Relaxed surfaces of Sn3Te (P4/mmm)

Miller indices refer to the conventional cell with roughly a = 4.4 Å, c = 6.2 Å. A slab's termination, or an adsorbate's site, needn't be the most stable one. Unless it was free, the lattice is the bulk crystal's, which may come from another functional.

A (111) slab (18 Sn and 6 Te atoms), relaxed in r2SCAN+rVV10 with the first 8 atoms held:
24
Lattice="6.167 0 0 3.0835 6.923 0 0 0 29.4641" pbc="T T F"
Te 3.083 0.028 12.661
Sn 6.167 0.028 12.661
Sn 3.083 2.803 14.042
Sn 6.167 2.803 14.042
Te 3.083 5.578 15.422
Sn 6.167 5.578 15.422
Sn 3.083 1.429 16.803
Sn 6.167 1.429 16.803
Te 3.083 2.712 7.02
Sn 6.167 2.955 7.255
Sn 3.083 5.3 8.492
Sn 6.167 5.529 8.743
Sn 3.083 1.456 9.671
Te 6.167 1.486 9.794
Sn 6.167 4.121 11.348
Sn 3.083 4.201 11.268
Sn 3.083 4.09 18.325
Te 6.167 4.171 18.322
Sn 3.083 0.139 19.489
Sn 6.167 0.098 19.6
Sn 6.167 2.819 20.946
Te 3.083 2.905 21.137
Sn 6.167 5.628 22.087
Sn 3.083 5.658 22.207

A (112) slab (21 Sn and 7 Te atoms), relaxed in r2SCAN+rVV10:
28
Lattice="6.167 0 0 0 8.7436 0 0 0 27.3953" pbc="T T F"
Te 0 4.354 7.036
Sn 3.083 8.571 7.219
Sn 3.083 4.466 7.277
Sn 0 8.712 7.456
Te 3.083 2.115 9.112
Sn 0 2.384 9.215
Sn 0 6.373 9.256
Sn 3.083 6.562 9.393
Te 0 0.013 11.533
Sn 3.083 0.007 11.527
Sn 0 4.335 11.514
Sn 3.083 4.35 11.605
Sn 0 2.219 13.698
Sn 3.083 2.219 13.698
Sn 0 6.591 13.698
Te 3.083 6.591 13.698
Sn 3.083 0.088 15.791
Sn 0 0.103 15.881
Te 0 4.425 15.862
Sn 3.083 4.432 15.869
Sn 3.083 6.62 18.002
Sn 0 6.809 18.14
Sn 0 2.055 18.18
Te 3.083 2.323 18.283
Sn 0 4.47 19.939
Sn 3.083 8.716 20.119
Sn 3.083 4.611 20.177
Te 0 0.085 20.359

A (101) slab (24 Sn and 8 Te atoms), relaxed in r2SCAN+rVV10:
32
Lattice="7.5786 0 0 0 8.7214 0 0 0 28.546" pbc="T T F"
Sn 6.193 6.58 7.152
Sn 2.545 8.701 7.298
Te 1.143 6.502 8.643
Te 1.24 2.204 8.733
Sn 5.14 4.595 9.102
Sn 4.943 8.497 9.068
Sn 3.742 2.242 10.404
Sn 0.091 0.049 10.465
Sn 0.01 4.355 10.789
Sn 3.831 6.533 10.917
Te 6.32 2.138 12.444
Sn 2.509 0 12.496
Sn 2.552 4.293 12.506
Te 6.39 6.528 12.52
Sn 5.025 0.017 14.286
Sn 1.202 2.176 14.251
Sn 5.165 4.378 14.26
Sn 1.409 6.537 14.295
Te 3.8 2.167 16.026
Sn 0.103 4.361 16.05
Sn 0.06 8.653 16.04
Te 3.871 6.499 16.102
Sn 6.36 2.173 17.629
Sn 2.602 8.716 17.757
Sn 2.52 4.41 18.081
Sn 6.448 6.602 18.142
Sn 5.05 0.235 19.444
Sn 5.248 4.136 19.478
Te 1.372 6.564 19.813
Te 1.469 2.141 19.903
Sn 0.066 4.34 21.248
Sn 3.997 2.219 21.394

A (102) slab (36 Sn and 12 Te atoms), relaxed in r2SCAN+rVV10:
48
Lattice="8.7214 0 0 0 10.6996 0 0 0 29.437" pbc="T T F"
Sn 2.18 5.272 6.924
Te 2.18 0.475 7.126
Sn 0.11 9.427 8.318
Sn 4.251 9.427 8.318
Sn 0.254 3.761 8.614
Sn 4.107 3.761 8.614
Sn 6.541 2.108 9.137
Te 2.18 7.299 9.094
Te 6.541 7.162 9.475
Sn 2.18 1.828 9.688
Sn 4.432 5.594 10.851
Sn 8.65 5.594 10.851
Sn 0.173 10.634 11.018
Sn 4.188 10.634 11.018
Te 6.541 3.448 11.773
Sn 6.541 8.901 11.902
Te 2.18 3.771 12.416
Sn 2.18 8.945 12.435
Sn 0.026 1.832 13.348
Sn 4.335 1.832 13.348
Sn 4.438 7.187 13.373
Sn 8.644 7.187 13.373
Te 6.541 0.082 14.682
Sn 6.541 5.343 14.7
Sn 2.18 5.466 14.737
Te 2.18 0.027 14.755
Sn 0.077 3.621 16.064
Sn 4.283 3.621 16.064
Sn 4.386 8.977 16.089
Sn 8.696 8.977 16.089
Sn 6.541 1.863 17.002
Te 6.541 7.037 17.021
Sn 2.18 1.907 17.535
Te 2.18 7.36 17.664
Sn 4.534 0.174 18.42
Sn 8.549 0.174 18.42
Sn 0.072 5.215 18.586
Sn 4.289 5.215 18.586
Sn 6.541 8.98 19.749
Te 2.18 3.647 19.962
Te 6.541 3.51 20.343
Sn 2.18 8.701 20.3
Sn 4.615 7.048 20.823
Sn 8.467 7.048 20.823
Sn 4.47 1.381 21.119
Sn 8.612 1.381 21.119
Te 6.541 10.334 22.311
Sn 6.541 5.536 22.513

A (102) slab (48 Sn and 16 Te atoms), relaxed in r2SCAN+rVV10:
64
Lattice="8.7214 0 0 0 10.6996 0 0 0 34.4894" pbc="T T F"
Sn 2.18 5.113 6.941
Te 2.18 0.302 7.044
Sn 0.143 9.233 8.267
Sn 4.218 9.233 8.267
Sn 0.254 3.632 8.667
Sn 4.107 3.632 8.667
Te 2.18 7.148 9.103
Te 6.541 7.022 9.448
Sn 6.541 1.956 9.453
Sn 2.18 1.623 9.63
Sn 4.433 5.541 10.875
Sn 8.65 5.541 10.875
Sn 0.054 10.58 10.928
Sn 4.307 10.58 10.928
Te 6.541 3.502 11.933
Sn 6.541 8.778 11.927
Te 2.18 3.601 12.257
Sn 2.18 9.012 12.37
Sn 0.023 1.834 13.368
Sn 4.338 1.834 13.368
Sn 0.018 7.152 13.433
Sn 4.343 7.152 13.433
Sn 2.18 5.267 14.629
Te 6.541 10.681 14.573
Te 2.18 0.045 14.736
Sn 6.541 5.46 14.841
Sn 0 3.597 15.983
Sn 4.361 3.597 15.983
Sn 4.386 9.051 16.031
Sn 8.696 9.051 16.031
Sn 6.541 1.738 17.031
Te 6.541 7.18 17.23
Te 2.18 7.219 17.26
Sn 2.18 1.962 17.459
Sn 0 0.103 18.506
Sn 4.361 0.103 18.506
Sn 0.026 5.349 18.458
Sn 4.335 5.349 18.458
Sn 2.18 8.939 19.648
Te 6.541 3.655 19.753
Te 2.18 3.718 19.916
Sn 6.541 9.132 19.86
Sn 4.384 1.865 21.121
Sn 8.698 1.865 21.121
Sn 4.379 7.247 21.057
Sn 8.704 7.247 21.057
Sn 6.541 5.387 22.119
Te 6.541 0.098 22.232
Te 2.18 0.198 22.557
Sn 2.18 5.621 22.563
Sn 4.414 3.819 23.561
Sn 8.668 3.819 23.561
Sn 0.072 8.858 23.614
Sn 4.289 8.858 23.614
Sn 6.541 2.077 24.859
Sn 2.18 1.743 25.037
Te 2.18 7.377 25.041
Te 6.541 7.251 25.387
Sn 4.615 0.067 25.822
Sn 8.467 0.067 25.822
Sn 4.504 5.166 26.223
Sn 8.578 5.166 26.223
Te 6.541 3.398 27.445
Sn 6.541 9.286 27.549

A (211) slab (42 Sn and 14 Te atoms), relaxed in r2SCAN+rVV10:
56
Lattice="8.7436 0 0 -4.3052 14.4928 0 0 0 27.3018" pbc="T T F"
Sn -2.122 12.523 7.205
Sn 2.178 12.592 7.296
Te 4.369 10.734 7.865
Te 2.146 3.356 8.029
Sn 6.527 3.168 8.109
Sn 0.01 10.767 8.275
Sn 4.189 1.548 9.039
Sn -2.15 8.567 8.999
Sn 0.088 1.577 9.077
Sn 2.112 8.631 9.123
Te -0.021 6.564 9.754
Sn -2.192 13.937 9.804
Te 2.19 13.772 10.003
Sn 4.356 6.647 10.091
Sn 2.18 4.612 10.717
Sn 4.356 11.819 10.744
Sn 6.476 4.572 10.772
Sn 0.075 11.86 10.981
Te -2.167 9.799 11.66
Te 4.302 2.583 11.817
Sn -0.01 2.653 11.837
Sn 2.232 9.851 11.811
Sn 0.061 7.79 12.515
Sn 2.158 0.598 12.709
Sn 6.572 0.68 12.715
Sn 4.337 7.898 12.774
Te 2.197 5.914 13.651
Sn 6.569 5.914 13.651
Sn 0.044 13.161 13.651
Te 4.416 13.161 13.651
Sn 0.057 3.931 14.528
Sn -2.178 11.149 14.587
Sn 2.236 11.231 14.593
Sn 4.333 4.039 14.787
Sn 2.162 1.978 15.491
Te 0.092 9.246 15.485
Sn 4.404 9.176 15.464
Te 6.561 2.03 15.642
Sn 0.014 14.461 16.321
Sn -2.082 7.257 16.53
Sn 0.038 0.01 16.558
Sn 2.214 7.216 16.585
Sn 0.038 5.182 17.211
Te -2.101 12.55 17.299
Te 4.415 5.264 17.548
Sn 2.28 12.385 17.497
Sn 2.282 3.198 18.179
Sn 4.306 10.252 18.225
Sn 6.544 3.262 18.303
Sn 0.205 10.281 18.263
Sn 4.384 1.062 19.026
Sn -2.133 8.661 19.193
Te 2.248 8.472 19.273
Te 0.025 1.095 19.436
Sn -2.089 13.73 20.006
Sn 2.211 13.799 20.097

A (213) slab (48 Sn and 16 Te atoms), relaxed in r2SCAN+rVV10:
64
Lattice="8.7436 0 0 4.3496 19.0104 0 0 0 25.6256" pbc="T T F"
Sn 11.064 18.453 6.995
Sn 6.713 18.456 7.147
Te 2.233 2.397 7.738
Te 4.444 11.89 7.767
Sn 4.961 14.842 8.039
Sn 7.928 15.333 8.02
Sn 6.585 2.102 8.248
Sn 6.48 5.131 8.741
Sn 2.205 5.486 8.759
Sn 8.614 12.687 8.939
Te 4.456 17.922 8.957
Sn 8.944 17.988 9.044
Te 2.179 8.507 9.215
Sn 6.572 8.138 9.506
Sn 6.34 11.056 9.721
Sn 9.014 1.874 9.879
Sn 11.161 11.436 9.883
Sn 4.148 2.119 9.96
Te 11.111 14.572 10.545
Te 8.723 4.91 10.596
Sn 6.6 14.577 10.621
Sn 4.345 4.987 10.759
Sn 8.87 8.048 11.34
Sn 10.876 17.521 11.335
Sn 4.27 7.975 11.39
Sn 6.757 17.491 11.418
Te 8.843 10.99 12.105
Sn 4.511 11.065 12.125
Sn 2.131 1.424 12.161
Te 6.54 1.494 12.228
Sn 9.001 13.976 12.553
Sn 4.372 14.059 12.582
Sn 2.241 4.434 13.043
Sn 6.356 4.517 13.073
Te 8.817 16.998 13.398
Sn 2.102 7.427 13.501
Te 6.514 7.503 13.521
Sn 4.482 17.068 13.465
Sn 8.6 1.002 14.207
Sn 11.087 10.517 14.235
Sn 4.481 0.971 14.29
Sn 6.486 10.445 14.286
Sn 11.012 13.505 14.867
Sn 8.757 3.916 15.005
Te 6.634 13.583 15.03
Te 4.246 3.92 15.081
Sn 4.196 7.057 15.743
Sn 11.209 16.373 15.666
Sn 6.343 16.619 15.747
Sn 9.016 7.436 15.904
Sn 8.785 10.354 16.119
Te 4.434 9.986 16.41
Sn 6.413 0.504 16.582
Te 2.158 0.571 16.669
Sn 6.743 5.806 16.687
Sn 4.408 13.007 16.866
Sn 8.877 13.362 16.885
Sn 8.772 16.39 17.378
Sn 7.428 3.16 17.605
Sn 1.652 3.65 17.587
Te 2.169 6.602 17.858
Te 4.38 16.095 17.888
Sn 8.644 0.037 18.478
Sn 4.293 0.04 18.631

A (111) slab (36 Sn and 12 Te atoms), relaxed in r2SCAN+rVV10 with the first 20 atoms held:
48
Lattice="6.167 0 0 0 13.8459 0 0 0 30.8444" pbc="T T F"
Sn 0 0.028 12.661
Te 3.083 0.028 12.661
Te 0 6.951 12.661
Sn 3.083 6.951 12.661
Sn 0 2.803 14.042
Sn 3.083 2.803 14.042
Sn 0 9.726 14.042
Sn 3.083 9.726 14.042
Sn 0 5.578 15.422
Te 3.083 5.578 15.422
Te 0 12.501 15.422
Sn 3.083 12.501 15.422
Sn 0 1.429 16.803
Sn 3.083 1.429 16.803
Sn 0 8.352 16.803
Sn 3.083 8.352 16.803
Te 0 4.204 18.183
Sn 3.083 4.204 18.183
Sn 0 11.127 18.183
Te 3.083 11.127 18.183
Te 3.083 2.697 7.056
Sn 0 2.891 7.171
Sn 3.083 5.276 8.569
Sn 0 12.401 8.572
Sn 0 5.438 8.72
Sn 3.083 12.525 8.82
Te 0 1.308 9.67
Sn 3.083 1.515 9.743
Te 3.083 8.28 9.899
Sn 0 8.239 9.967
Sn 0 11.147 11.242
Sn 3.083 4.109 11.305
Sn 3.083 10.914 11.312
Sn 0 4.192 11.383
Sn 3.083 0.04 19.461
Sn 0 0.123 19.539
Sn 0 7.164 19.532
Sn 3.083 6.931 19.603
Te 0 9.799 20.945
Sn 3.083 9.839 20.877
Sn 0 2.717 21.102
Te 3.083 2.924 21.175
Sn 0 5.553 22.024
Sn 3.083 12.641 22.124
Sn 3.083 5.677 22.272
Sn 0 12.802 22.275
Sn 3.083 1.342 23.673
Te 0 1.536 23.789

A (211) slab (21 Sn and 7 Te atoms), relaxed in r2SCAN+rVV10 with the first 10 atoms held:
28
Lattice="7.5786 0 0 -2.5604 8.3604 0 0 0 27.3018" pbc="T T F"
Te 1.28 0.369 11.791
Sn 0 4.549 11.791
Sn 2.535 3.028 12.721
Sn 1.255 7.208 12.721
Sn 5.069 1.506 13.651
Te 3.789 5.686 13.651
Sn -1.255 4.165 14.581
Sn -2.535 8.345 14.581
Te 1.28 2.643 15.511
Sn 0 6.824 15.511
Sn 6.412 0.052 7.524
Sn 0.722 2.363 7.661
Te -1.504 6.551 7.982
Sn 2.526 0.491 9.025
Sn 1.318 4.846 9.197
Te 3.787 3.401 9.975
Sn 2.481 7.57 10.005
Sn 6.668 1.907 10.275
Sn 5.069 5.932 10.757
Sn 3.947 1.103 16.333
Sn 2.529 5.293 16.514
Sn 5.05 3.77 17.211
Te 3.766 7.984 17.499
Sn 0.17 2.238 18.229
Sn -1.072 6.132 18.237
Sn 2.531 0.431 18.784
Te 1.396 4.932 19.377
Sn 2.39 7.611 20.074

A (211) slab (30 Sn and 10 Te atoms), relaxed in r2SCAN+rVV10 with the first 10 atoms held:
40
Lattice="7.5786 0 0 -2.5604 8.3604 0 0 0 32.8826" pbc="T T F"
Sn -1.255 4.165 14.581
Sn -2.535 8.345 14.581
Te 1.28 2.643 15.511
Sn 0 6.824 15.511
Sn 3.815 1.122 16.441
Sn 2.535 5.302 16.441
Sn 5.069 3.781 17.371
Te 3.789 7.961 17.371
Sn 0.026 2.259 18.302
Sn -1.255 6.439 18.302
Sn 3.875 8.357 7.484
Sn 0.69 2.336 7.705
Te -1.432 6.528 7.977
Sn 2.562 0.498 9.036
Sn 1.273 4.857 9.213
Te 3.854 3.456 9.82
Sn 2.534 7.6 10.006
Sn 6.658 1.924 10.285
Sn 5.133 5.958 10.717
Te 1.291 0.416 11.755
Sn 0.037 4.61 11.892
Sn 2.665 3.029 12.524
Sn 1.313 7.199 12.746
Te 3.78 5.711 13.714
Sn 5.021 1.46 13.769
Sn 2.554 0.74 19.213
Te 1.212 4.962 19.311
Sn 3.811 3.36 20.091
Sn 2.551 7.522 20.129
Sn 5.052 6.001 21.076
Te 6.232 1.908 21.316
Sn 1.346 0.33 21.975
Sn -0.027 4.508 22.201
Sn 2.568 3.035 22.752
Te 1.217 7.255 23.1
Sn 3.969 5.452 23.804
Sn 5.156 1.449 23.997
Sn 5.021 8.072 24.493
Te -1.168 4.264 25.003
Sn -0.098 6.906 25.722
